Relaxed structures from a DFT study of an adlayer of Al(CH3) on Ir(211)

They can include metastable forms and reference structures, such as a clean host or a free molecule. Learned potentials proposed many of the starting structures, and made any amorphous part.

A slab (Al12C12H36Ir72), relaxed in rev-vdW-DF2 with the first 36 atoms held:
132
Lattice="10.5678 0 0 -2.1136 10.3543 0 0 0 27.5" pbc="T T F"
Ir 9.511 0.863 6
Ir 7.397 2.589 6
Ir 5.284 4.314 6
Ir 3.17 6.04 6
Ir 1.057 7.766 6
Ir -1.057 9.492 6
Ir 3.523 0 6.788
Ir 1.409 1.726 6.788
Ir -0.705 3.451 6.788
Ir 7.75 5.177 6.788
Ir 5.636 6.903 6.788
Ir 3.523 8.629 6.788
Ir 5.988 0.863 7.575
Ir 3.875 2.589 7.575
Ir 1.761 4.314 7.575
Ir -0.352 6.04 7.575
Ir 8.102 7.766 7.575
Ir 5.988 9.492 7.575
Ir 0 0 8.363
Ir 8.454 1.726 8.363
Ir 6.341 3.451 8.363
Ir 4.227 5.177 8.363
Ir 2.114 6.903 8.363
Ir 0 8.629 8.363
Ir 2.466 0.863 9.151
Ir 0.352 2.589 9.151
Ir 8.806 4.314 9.151
Ir 6.693 6.04 9.151
Ir 4.579 7.766 9.151
Ir 2.466 9.492 9.151
Ir 7.045 0 9.938
Ir 4.932 1.726 9.938
Ir 2.818 3.451 9.938
Ir 0.705 5.177 9.938
Ir -1.409 6.903 9.938
Ir 7.045 8.629 9.938
Ir 9.5 0.849 10.676
Ir 7.389 2.578 10.686
Ir 5.272 4.3 10.676
Ir 3.162 6.029 10.686
Ir 1.045 7.752 10.676
Ir -1.066 9.481 10.686
Ir 1.398 1.719 11.499
Ir 9.859 3.44 11.499
Ir 7.739 5.17 11.499
Ir 5.632 6.891 11.499
Ir 3.512 8.622 11.499
Ir 1.404 10.343 11.499
Ir 5.987 0.861 12.293
Ir 3.878 2.592 12.28
Ir 1.76 4.313 12.293
Ir -0.349 6.044 12.28
Ir 8.101 7.764 12.293
Ir 5.991 9.495 12.28
Ir 0.015 0.01 13.071
Ir 8.461 1.743 13.071
Ir 6.356 3.462 13.071
Ir 4.234 5.194 13.071
Ir 2.129 6.913 13.071
Ir 0.007 8.646 13.071
Ir 2.467 0.865 13.799
Ir 8.808 4.316 13.798
Ir 4.581 7.767 13.798
Ir 0.307 2.533 13.969
Ir 6.647 5.984 13.969
Ir 2.42 9.436 13.969
Ir 4.9 1.734 14.656
Ir 2.833 3.421 14.656
Ir 0.672 5.185 14.655
Ir -1.395 6.872 14.655
Ir 7.013 8.637 14.656
Ir 4.946 10.324 14.656
Al 9.48 0.825 15.283
Al 7.264 2.425 15.259
Al 5.253 4.277 15.283
Al 3.036 5.876 15.258
Al 1.025 7.727 15.283
Al -1.191 9.327 15.259
Al 0.973 3.349 16.264
Al 7.314 6.801 16.264
Al 3.085 10.251 16.264
Al 3.892 2.609 16.794
H 9.093 3.292 16.845
H 7.746 4.391 16.844
Al -0.335 6.061 16.794
H 4.866 6.744 16.843
H 3.519 7.843 16.843
Al 6.006 9.513 16.794
H 1.405 0.935 16.85
C 8 3.327 16.87
C 3.773 6.779 16.869
C -0.456 10.225 16.873
H 0.637 10.188 16.85
H 10.12 1.613 17.334
H 5.893 5.064 17.334
H 1.67 8.508 17.336
C 9.431 0.767 17.402
C 5.203 4.218 17.402
C 0.977 7.664 17.403
H 7.669 2.923 17.839
H 3.443 6.375 17.839
H -0.789 9.818 17.84
H 9.992 0.045 18.008
H 8.61 1.171 18.006
H 5.765 3.496 18.008
H 4.383 4.623 18.006
H 1.537 6.94 18.007
H 0.159 8.071 18.009
C 0.764 3.091 18.227
C 7.101 6.543 18.227
C 2.876 9.992 18.226
H 1.115 2.12 18.588
H -0.257 3.239 18.589
H 7.45 5.573 18.589
H 6.08 6.693 18.587
H 3.226 9.022 18.587
H 1.854 10.14 18.587
H 5.616 0.407 18.699
C 3.613 2.265 18.743
H 1.392 3.859 18.698
C -0.619 5.715 18.741
H 7.728 7.311 18.701
C 5.725 9.17 18.743
H 2.946 1.446 19.029
H 9.28 4.897 19.025
H 5.057 8.352 19.029
H 4.595 2.076 19.199
H 3.232 3.188 19.201
H 0.361 5.525 19.2
H -1.001 6.638 19.198
H 6.706 8.981 19.2
H 5.343 10.094 19.199

A slab (Al12C12H36Ir72), relaxed in rev-vdW-DF2 with the first 36 atoms held:
132
Lattice="10.5678 0 0 -2.1136 10.3543 0 0 0 27.5" pbc="T T F"
Ir 9.511 0.863 6
Ir 7.397 2.589 6
Ir 5.284 4.314 6
Ir 3.17 6.04 6
Ir 1.057 7.766 6
Ir -1.057 9.492 6
Ir 3.523 0 6.788
Ir 1.409 1.726 6.788
Ir -0.705 3.451 6.788
Ir 7.75 5.177 6.788
Ir 5.636 6.903 6.788
Ir 3.523 8.629 6.788
Ir 5.988 0.863 7.575
Ir 3.875 2.589 7.575
Ir 1.761 4.314 7.575
Ir -0.352 6.04 7.575
Ir 8.102 7.766 7.575
Ir 5.988 9.492 7.575
Ir 0 0 8.363
Ir 8.454 1.726 8.363
Ir 6.341 3.451 8.363
Ir 4.227 5.177 8.363
Ir 2.114 6.903 8.363
Ir 0 8.629 8.363
Ir 2.466 0.863 9.151
Ir 0.352 2.589 9.151
Ir 8.806 4.314 9.151
Ir 6.693 6.04 9.151
Ir 4.579 7.766 9.151
Ir 2.466 9.492 9.151
Ir 7.045 0 9.938
Ir 4.932 1.726 9.938
Ir 2.818 3.451 9.938
Ir 0.705 5.177 9.938
Ir -1.409 6.903 9.938
Ir 7.045 8.629 9.938
Ir 9.493 0.86 10.678
Ir 7.391 2.59 10.691
Ir 5.283 4.306 10.661
Ir 3.168 6.031 10.688
Ir 1.054 7.751 10.679
Ir -1.071 9.474 10.685
Ir 1.392 1.72 11.501
Ir 9.857 3.446 11.533
Ir 7.764 5.174 11.507
Ir 5.629 6.908 11.495
Ir 3.513 8.624 11.513
Ir 1.406 10.335 11.499
Ir 3.886 2.595 12.242
Ir 5.985 0.863 12.276
Ir 1.765 4.311 12.273
Ir -0.358 6.036 12.314
Ir 8.103 7.751 12.324
Ir 5.984 9.5 12.298
Ir 10.556 0.013 13.029
Ir 6.323 3.486 13.044
Ir 4.267 5.175 13.039
Ir 0.016 8.615 13.038
Ir 8.44 1.748 13.08
Ir 2.131 6.894 13.073
Ir 2.456 0.836 13.8
Ir 4.579 7.745 13.834
Ir 8.758 4.296 13.925
Ir 6.656 6.011 13.85
Ir 0.327 2.507 14.018
Ir 2.396 9.425 14.018
Ir 4.883 1.717 14.572
Ir 2.857 3.404 14.56
Ir 0.747 5.154 14.634
Ir 4.908 10.349 14.641
Ir 7.014 8.678 14.688
Ir -1.37 6.971 14.922
Al -1.127 9.474 15.13
Al 3.25 5.774 15.245
Al 9.392 0.875 15.279
Al 7.149 2.638 15.257
Al 1.077 7.624 15.295
Al 7.016 6.739 16.216
Al 1.183 3.259 16.291
Al 9.482 4.951 16.296
Al 3.045 10.316 16.275
Al 4.149 2.907 16.582
H 1.117 0.731 16.71
H 2.694 0.002 16.822
Al 5.942 9.559 16.778
C -0.483 10.145 16.963
C 3.864 6.128 17.073
H 2.286 7.666 17.081
C 7.123 3.037 17.178
H 6.494 3.932 17.247
H 4.762 5.513 17.209
Al -0.783 7.917 17.217
H 9.733 1.914 17.291
H 4.162 7.166 17.275
C 9.277 0.922 17.413
C 1.258 7.651 17.471
H 6.618 2.232 17.731
H 8.041 3.271 17.716
H 3.146 5.814 17.842
H 9.973 0.353 18.043
H 8.387 1.155 18.007
H 1.183 6.669 17.965
H -0.678 10.049 18.04
C 6.747 6.331 18.146
C 1.339 2.744 18.221
H 1.294 8.431 18.239
C 2.752 10.342 18.249
C -0.954 4.749 18.285
H 2.168 2.043 18.374
H 6.801 5.267 18.39
H 3.839 0.257 18.533
C 4.305 3.301 18.538
H 5.792 6.697 18.518
H 9.672 3.716 18.644
H -0.039 5.246 18.641
H 5.527 0.749 18.686
H 0.454 2.281 18.666
H 7.528 6.833 18.72
C 5.58 9.157 18.696
H 3.001 9.393 18.736
H 1.558 3.647 18.806
H 5.277 3.722 18.813
H 3.539 4.019 18.849
H 8.762 5.21 18.791
H 4.833 8.386 18.914
H 4.161 2.393 19.138
C -1.208 8.053 19.162
H 6.518 8.846 19.174
H 5.257 10.082 19.194
H 8.448 8.627 19.381
H -0.369 8.617 19.608
H -1.272 7.102 19.704

A slab (Al13C13H39Ir72), relaxed in rev-vdW-DF2 with the first 36 atoms held:
137
Lattice="10.5678 0 0 -2.1136 10.3543 0 0 0 27.5" pbc="T T F"
Ir 9.511 0.863 6
Ir 7.397 2.589 6
Ir 5.284 4.314 6
Ir 3.17 6.04 6
Ir 1.057 7.766 6
Ir -1.057 9.492 6
Ir 3.523 0 6.788
Ir 1.409 1.726 6.788
Ir -0.705 3.451 6.788
Ir 7.75 5.177 6.788
Ir 5.636 6.903 6.788
Ir 3.523 8.629 6.788
Ir 5.988 0.863 7.575
Ir 3.875 2.589 7.575
Ir 1.761 4.314 7.575
Ir -0.352 6.04 7.575
Ir 8.102 7.766 7.575
Ir 5.988 9.492 7.575
Ir 0 0 8.363
Ir 8.454 1.726 8.363
Ir 6.341 3.451 8.363
Ir 4.227 5.177 8.363
Ir 2.114 6.903 8.363
Ir 0 8.629 8.363
Ir 2.466 0.863 9.151
Ir 0.352 2.589 9.151
Ir 8.806 4.314 9.151
Ir 6.693 6.04 9.151
Ir 4.579 7.766 9.151
Ir 2.466 9.492 9.151
Ir 7.045 0 9.938
Ir 4.932 1.726 9.938
Ir 2.818 3.451 9.938
Ir 0.705 5.177 9.938
Ir -1.409 6.903 9.938
Ir 7.045 8.629 9.938
Ir 9.498 0.849 10.672
Ir 7.388 2.578 10.687
Ir 5.278 4.304 10.675
Ir 3.167 6.021 10.667
Ir 1.045 7.747 10.666
Ir -1.075 9.483 10.663
Ir 1.397 1.721 11.491
Ir 9.859 3.445 11.505
Ir 7.748 5.175 11.51
Ir 5.637 6.89 11.502
Ir 3.513 8.616 11.497
Ir 1.405 10.343 11.484
Ir 5.986 0.861 12.288
Ir 3.884 2.594 12.273
Ir 1.761 4.309 12.306
Ir -0.358 6.043 12.304
Ir 8.101 7.753 12.312
Ir 5.995 9.5 12.293
Ir 0 0.008 13.043
Ir 2.134 6.892 13.03
Ir 0 8.638 13.004
Ir 8.458 1.757 13.075
Ir 6.36 3.466 13.07
Ir 4.244 5.197 13.069
Ir 2.462 0.859 13.78
Ir 8.806 4.346 13.816
Ir 4.589 7.764 13.797
Ir 2.41 9.428 13.942
Ir 0.3 2.53 13.966
Ir 6.675 5.988 13.988
Ir 2.844 3.414 14.646
Ir 4.888 1.708 14.652
Ir 0.665 5.161 14.733
Ir 7.015 8.634 14.677
Ir 4.922 10.311 14.657
Ir -1.362 6.971 15.129
Al 1.026 7.688 15.098
Al -1.114 9.427 15.145
Al 7.234 2.403 15.243
Al 3.027 5.87 15.246
Al 9.449 0.819 15.263
Al 5.242 4.258 15.257
H 2.253 0.541 16.204
Al 1.03 3.225 16.253
Al 7.114 6.78 16.343
Al 3.022 10.184 16.251
Al 3.937 2.588 16.803
C 3.713 6.825 16.84
H 4.8 6.941 16.782
H 3.32 7.845 16.801
Al 5.952 9.528 16.79
H 9.008 3.207 16.904
C 7.913 3.26 16.888
H 7.661 4.325 16.898
C -0.287 10.156 16.919
Al -0.417 5.599 16.955
H 5.668 5.144 17.205
H 10.203 1.536 17.321
C 9.439 0.755 17.368
C 5.099 4.227 17.386
H 0.632 9.804 17.412
Al -0.842 8.148 17.485
H 1.251 0.362 17.654
H 7.543 2.816 17.826
H 1.401 6.265 17.846
H 3.466 6.413 17.828
H 1.65 7.956 17.829
H 7.821 10.314 17.933
H 8.664 1.199 18.004
H 4.245 4.612 17.96
H 5.751 3.666 18.063
C 0.892 7.212 18.101
C 0.888 2.963 18.224
C 2.833 9.886 18.212
C 6.82 6.457 18.3
H 3.203 8.913 18.54
H 1.34 2.025 18.558
H -0.121 3.008 18.637
H 7.155 5.465 18.612
H 5.788 6.587 18.638
H 5.588 0.286 18.684
H 1.468 3.775 18.69
C 5.668 9.205 18.738
H 1.843 10.026 18.653
C 3.738 2.201 18.764
H 7.428 7.191 18.838
C -0.951 5.204 18.853
H 8.953 4.343 18.998
H 4.969 8.416 19.025
H 3.113 1.368 19.099
H 4.749 2.04 19.166
H 3.358 3.115 19.242
H 0.81 7.221 19.199
H 6.633 8.969 19.196
H 5.327 10.146 19.194
H 9.119 6.076 19.287
C -1.347 8.774 19.321
H -0.042 5.044 19.446
H 8.453 9.54 19.477
H -0.394 9.228 19.654
H -1.555 7.952 20.02

A slab (Al13C13H39Ir72), relaxed in rev-vdW-DF2 with the first 36 atoms held:
137
Lattice="10.5678 0 0 -2.1136 10.3543 0 0 0 27.5" pbc="T T F"
Ir 9.511 0.863 6
Ir 7.397 2.589 6
Ir 5.284 4.314 6
Ir 3.17 6.04 6
Ir 1.057 7.766 6
Ir -1.057 9.492 6
Ir 3.523 0 6.788
Ir 1.409 1.726 6.788
Ir -0.705 3.451 6.788
Ir 7.75 5.177 6.788
Ir 5.636 6.903 6.788
Ir 3.523 8.629 6.788
Ir 5.988 0.863 7.575
Ir 3.875 2.589 7.575
Ir 1.761 4.314 7.575
Ir -0.352 6.04 7.575
Ir 8.102 7.766 7.575
Ir 5.988 9.492 7.575
Ir 0 0 8.363
Ir 8.454 1.726 8.363
Ir 6.341 3.451 8.363
Ir 4.227 5.177 8.363
Ir 2.114 6.903 8.363
Ir 0 8.629 8.363
Ir 2.466 0.863 9.151
Ir 0.352 2.589 9.151
Ir 8.806 4.314 9.151
Ir 6.693 6.04 9.151
Ir 4.579 7.766 9.151
Ir 2.466 9.492 9.151
Ir 7.045 0 9.938
Ir 4.932 1.726 9.938
Ir 2.818 3.451 9.938
Ir 0.705 5.177 9.938
Ir -1.409 6.903 9.938
Ir 7.045 8.629 9.938
Ir 9.495 0.848 10.666
Ir 7.38 2.582 10.667
Ir 5.276 4.306 10.675
Ir 3.162 6.029 10.687
Ir 1.046 7.75 10.672
Ir -1.061 9.472 10.663
Ir 1.399 1.72 11.484
Ir 9.853 3.44 11.497
Ir 7.738 5.175 11.502
Ir 5.635 6.901 11.51
Ir 3.517 8.623 11.506
Ir 1.407 10.342 11.491
Ir 5.984 0.861 12.306
Ir 3.879 2.598 12.273
Ir 1.761 4.311 12.288
Ir -0.345 6.048 12.293
Ir 8.09 7.762 12.312
Ir 5.993 9.487 12.304
Ir 0.01 0.002 13.004
Ir 8.44 1.743 13.03
Ir 0.008 8.63 13.043
Ir 6.358 3.471 13.069
Ir 4.238 5.199 13.07
Ir 2.144 6.913 13.075
Ir 2.463 0.858 13.779
Ir 8.803 4.323 13.797
Ir 4.611 7.771 13.816
Ir 0.302 2.521 13.942
Ir 6.646 6.012 13.988
Ir 2.42 9.428 13.966
Ir 4.891 1.743 14.646
Ir 2.811 3.404 14.652
Ir 0.665 5.158 14.657
Ir -1.396 6.874 14.677
Ir 4.924 10.312 14.734
Al 9.442 0.816 15.098
Ir 7.103 8.688 15.132
Al -1.108 9.422 15.145
Al 7.261 2.413 15.246
Al 3.022 5.841 15.242
Al 5.238 4.262 15.256
Al 1.027 7.696 15.263
H 2.185 0.598 16.204
Al 0.921 3.272 16.251
Al 7.334 6.598 16.343
Al 2.954 10.282 16.254
Al 3.864 2.649 16.803
H 9.145 3.061 16.803
C 8.072 3.268 16.839
H 7.994 4.359 16.775
Al -0.308 6.01 16.79
C 1.557 0.022 16.919
H 4.825 6.63 16.897
C 3.731 6.669 16.888
H 3.465 7.732 16.909
Al 5.57 9.338 16.958
H 6.051 4.83 17.199
H 1.597 8.565 17.325
H 1.03 0.843 17.428
C 5.251 4.106 17.383
C 0.975 7.667 17.369
Al 8.152 9.432 17.485
H 0.117 9.918 17.641
H 7.709 2.956 17.828
H 3.37 6.215 17.825
H 7.975 0.901 17.85
H 9.586 1.474 17.868
H 5.788 3.334 17.949
H 0.102 7.998 17.94
H 1.562 6.988 17.998
C 8.999 0.582 18.116
H 4.586 4.642 18.067
C 0.672 3.028 18.212
C 2.726 10.093 18.225
C 7.08 6.242 18.298
H -0.354 3.198 18.543
H 7.418 5.259 18.637
H 6.04 6.368 18.61
H 2.972 9.114 18.639
H 1.717 10.349 18.559
H 5.52 0.47 18.69
H 1.008 2.087 18.653
H 1.284 3.808 18.682
C -0.567 5.667 18.738
C 3.528 2.382 18.765
H 7.673 6.988 18.837
C 5.285 8.728 18.853
H 9.368 4.824 19.026
H 4.575 7.905 18.993
H 2.835 1.606 19.105
H 9.009 0.483 19.212
H 4.499 2.191 19.242
H 3.173 3.343 19.166
H 0.423 5.522 19.195
H -0.993 6.565 19.196
H 6.239 8.412 19.286
C -1.698 9.059 19.32
H 4.945 9.584 19.449
H -0.797 8.456 19.476
H -1.44 10.083 19.653
H 8.103 8.695 20.019

A slab (Al13C13H39Ir72), relaxed in rev-vdW-DF2 with the first 36 atoms held:
137
Lattice="10.5678 0 0 -2.1136 10.3543 0 0 0 27.5" pbc="T T F"
Ir 9.511 0.863 6
Ir 7.397 2.589 6
Ir 5.284 4.314 6
Ir 3.17 6.04 6
Ir 1.057 7.766 6
Ir -1.057 9.492 6
Ir 3.523 0 6.788
Ir 1.409 1.726 6.788
Ir -0.705 3.451 6.788
Ir 7.75 5.177 6.788
Ir 5.636 6.903 6.788
Ir 3.523 8.629 6.788
Ir 5.988 0.863 7.575
Ir 3.875 2.589 7.575
Ir 1.761 4.314 7.575
Ir -0.352 6.04 7.575
Ir 8.102 7.766 7.575
Ir 5.988 9.492 7.575
Ir 0 0 8.363
Ir 8.454 1.726 8.363
Ir 6.341 3.451 8.363
Ir 4.227 5.177 8.363
Ir 2.114 6.903 8.363
Ir 0 8.629 8.363
Ir 2.466 0.863 9.151
Ir 0.352 2.589 9.151
Ir 8.806 4.314 9.151
Ir 6.693 6.04 9.151
Ir 4.579 7.766 9.151
Ir 2.466 9.492 9.151
Ir 7.045 0 9.938
Ir 4.932 1.726 9.938
Ir 2.818 3.451 9.938
Ir 0.705 5.177 9.938
Ir -1.409 6.903 9.938
Ir 7.045 8.629 9.938
Ir 9.495 0.848 10.666
Ir 7.38 2.582 10.667
Ir 5.276 4.306 10.675
Ir 3.162 6.029 10.687
Ir 1.046 7.75 10.672
Ir -1.061 9.472 10.663
Ir 1.399 1.72 11.484
Ir 9.853 3.44 11.497
Ir 7.738 5.175 11.502
Ir 5.635 6.901 11.51
Ir 3.517 8.623 11.506
Ir 1.407 10.342 11.491
Ir 5.984 0.861 12.306
Ir 3.879 2.598 12.273
Ir 1.761 4.311 12.288
Ir -0.345 6.048 12.294
Ir 8.09 7.762 12.312
Ir 5.993 9.487 12.304
Ir 0.01 0.002 13.004
Ir 8.44 1.744 13.03
Ir 0.008 8.63 13.043
Ir 6.358 3.472 13.069
Ir 4.238 5.199 13.07
Ir 2.144 6.913 13.076
Ir 2.463 0.857 13.78
Ir 8.803 4.323 13.797
Ir 4.611 7.771 13.816
Ir 0.302 2.521 13.942
Ir 6.646 6.012 13.988
Ir 2.419 9.428 13.967
Ir 4.89 1.743 14.646
Ir 2.811 3.405 14.652
Ir 0.665 5.158 14.657
Ir -1.396 6.874 14.678
Ir 4.924 10.312 14.733
Al 9.442 0.817 15.098
Ir 7.104 8.689 15.13
Al -1.107 9.423 15.145
Al 7.261 2.414 15.246
Al 3.022 5.842 15.243
Al 5.237 4.262 15.257
Al 1.027 7.696 15.264
H 2.194 0.589 16.205
Al 0.921 3.271 16.252
Al 7.334 6.6 16.343
Al 2.954 10.282 16.253
Al 3.863 2.649 16.803
H 9.14 3.081 16.801
C 8.065 3.274 16.839
H 7.972 4.363 16.779
Al -0.309 6.009 16.79
C 1.559 0.019 16.921
H 4.826 6.64 16.892
C 3.732 6.675 16.886
H 3.464 7.738 16.903
Al 5.571 9.339 16.956
H 6.033 4.845 17.204
H 1.596 8.564 17.327
H 1.035 0.846 17.423
C 5.242 4.11 17.385
C 0.974 7.665 17.37
Al 8.154 9.431 17.485
H 0.114 9.915 17.647
H 7.977 0.9 17.846
H 9.586 1.478 17.841
H 7.707 2.955 17.828
H 3.373 6.225 17.826
H 0.101 7.996 17.942
H 5.785 3.345 17.955
H 1.561 6.985 17.998
C 9.005 0.587 18.106
H 4.568 4.641 18.065
C 0.67 3.027 18.212
C 2.726 10.092 18.224
C 7.076 6.246 18.299
H -0.357 3.195 18.541
H 7.411 5.262 18.638
H 6.036 6.374 18.61
H 2.973 9.113 18.639
H 1.716 10.346 18.558
H 5.518 0.47 18.69
H 1.007 2.086 18.653
H 1.281 3.807 18.682
C -0.572 5.664 18.737
C 3.526 2.378 18.765
H 7.671 6.989 18.839
C 5.288 8.735 18.853
H 9.362 4.822 19.022
H 4.577 7.914 18.997
H 2.835 1.6 19.102
H 9.023 0.503 19.203
H 4.497 2.188 19.242
H 3.168 3.338 19.167
H 0.417 5.518 19.196
H -0.997 6.562 19.195
H 6.242 8.421 19.287
C -1.7 9.058 19.32
H 4.95 9.594 19.446
H -0.799 8.455 19.477
H -1.441 10.082 19.654
H 8.102 8.694 20.02

A slab (Al13C13H39Ir72), relaxed in rev-vdW-DF2 with the first 36 atoms held:
137
Lattice="10.5678 0 0 -2.1136 10.3543 0 0 0 27.5" pbc="T T F"
Ir 9.511 0.863 6
Ir 7.397 2.589 6
Ir 5.284 4.314 6
Ir 3.17 6.04 6
Ir 1.057 7.766 6
Ir -1.057 9.492 6
Ir 3.523 0 6.788
Ir 1.409 1.726 6.788
Ir -0.705 3.451 6.788
Ir 7.75 5.177 6.788
Ir 5.636 6.903 6.788
Ir 3.523 8.629 6.788
Ir 5.988 0.863 7.575
Ir 3.875 2.589 7.575
Ir 1.761 4.314 7.575
Ir -0.352 6.04 7.575
Ir 8.102 7.766 7.575
Ir 5.988 9.492 7.575
Ir 0 0 8.363
Ir 8.454 1.726 8.363
Ir 6.341 3.451 8.363
Ir 4.227 5.177 8.363
Ir 2.114 6.903 8.363
Ir 0 8.629 8.363
Ir 2.466 0.863 9.151
Ir 0.352 2.589 9.151
Ir 8.806 4.314 9.151
Ir 6.693 6.04 9.151
Ir 4.579 7.766 9.151
Ir 2.466 9.492 9.151
Ir 7.045 0 9.938
Ir 4.932 1.726 9.938
Ir 2.818 3.451 9.938
Ir 0.705 5.177 9.938
Ir -1.409 6.903 9.938
Ir 7.045 8.629 9.938
Ir 9.512 0.85 10.676
Ir 7.391 2.574 10.674
Ir 5.275 4.305 10.668
Ir 3.163 6.021 10.671
Ir 1.039 7.752 10.678
Ir -1.069 9.489 10.678
Ir 3.51 0.002 11.485
Ir 1.404 1.726 11.525
Ir 9.866 3.434 11.507
Ir 7.738 5.171 11.498
Ir 5.638 6.891 11.494
Ir 3.518 8.617 11.471
Ir 6.003 0.878 12.276
Ir 3.85 2.59 12.312
Ir 1.757 4.299 12.329
Ir -0.343 6.053 12.287
Ir 8.098 7.76 12.29
Ir 5.995 9.493 12.28
Ir 6.347 3.456 13.043
Ir 4.238 5.18 13.036
Ir 2.133 6.92 13.035
Ir 0 0.003 13.076
Ir 8.473 1.739 13.061
Ir 0.003 8.655 13.058
Ir 8.82 4.328 13.787
Ir 4.564 7.763 13.801
Ir 2.481 9.494 13.763
Ir 2.421 0.804 13.914
Ir 0.29 2.541 14.012
Ir 6.634 5.957 13.998
Ir 7.009 8.607 14.642
Ir 4.907 1.689 14.661
Ir 0.696 5.244 14.701
Ir -1.398 6.908 14.656
Ir 4.908 10.287 14.704
Ir 2.833 3.537 14.927
Al 7.277 2.419 15.161
Al 5.243 4.185 15.241
Al 3.141 6.012 15.188
Al 1.071 7.784 15.176
Al 9.428 0.772 15.277
Al -1.158 9.378 15.343
Al 2.958 1.473 16.242
Al 0.746 3.41 16.33
Al 7.285 6.726 16.263
H 4.255 7.415 16.494
H 8.128 4.35 16.573
H 2.954 8.705 16.601
Al 5.61 0.427 16.655
H 9.172 2.968 16.689
C 8.126 3.263 16.727
Al -0.434 6.05 16.746
C 1.876 8.658 16.823
Al 6.045 9.4 16.809
H 1.426 9.659 16.806
H 6.286 4.237 17.086
C 3.88 6.546 17.067
H 10.15 1.327 17.29
Al 3.45 4.406 17.32
C -1.058 9.327 17.348
C 9.291 0.67 17.482
H 4.802 6.198 17.548
C 5.369 3.893 17.584
H 8.644 8.71 17.628
H 5.468 2.809 17.667
H 7.752 3.034 17.732
H -0.174 8.794 17.688
H 3.211 6.925 17.843
H 1.739 8.259 17.837
H -1.1 10.246 17.924
H 8.537 1.303 17.956
H 9.7 0.004 18.248
C 2.799 1.316 18.226
C 7.353 6.233 18.21
C 0.262 3.326 18.291
H 7.799 5.251 18.411
H -0.708 3.801 18.476
H 3.151 0.365 18.643
C 5.777 0.69 18.626
H 1.775 1.47 18.571
H 5.516 4.326 18.587
H 3.392 2.115 18.688
H 0.182 2.323 18.721
H 6.371 6.248 18.697
C -0.102 6.436 18.665
H 7.968 6.974 18.734
C 5.718 8.792 18.689
H 0.982 6.534 18.813
H 6.789 1.022 18.893
H 1.01 3.861 18.876
H 4.904 8.084 18.886
H 5.088 1.434 19.028
H -0.564 7.378 18.981
H 6.649 8.352 19.066
H 3.468 10.102 19.157
C 3.029 4.693 19.26
H -0.456 5.647 19.338
H 5.549 9.683 19.3
H 2.139 5.269 19.53
H 3.898 5.269 19.625
H 3.001 3.757 19.838
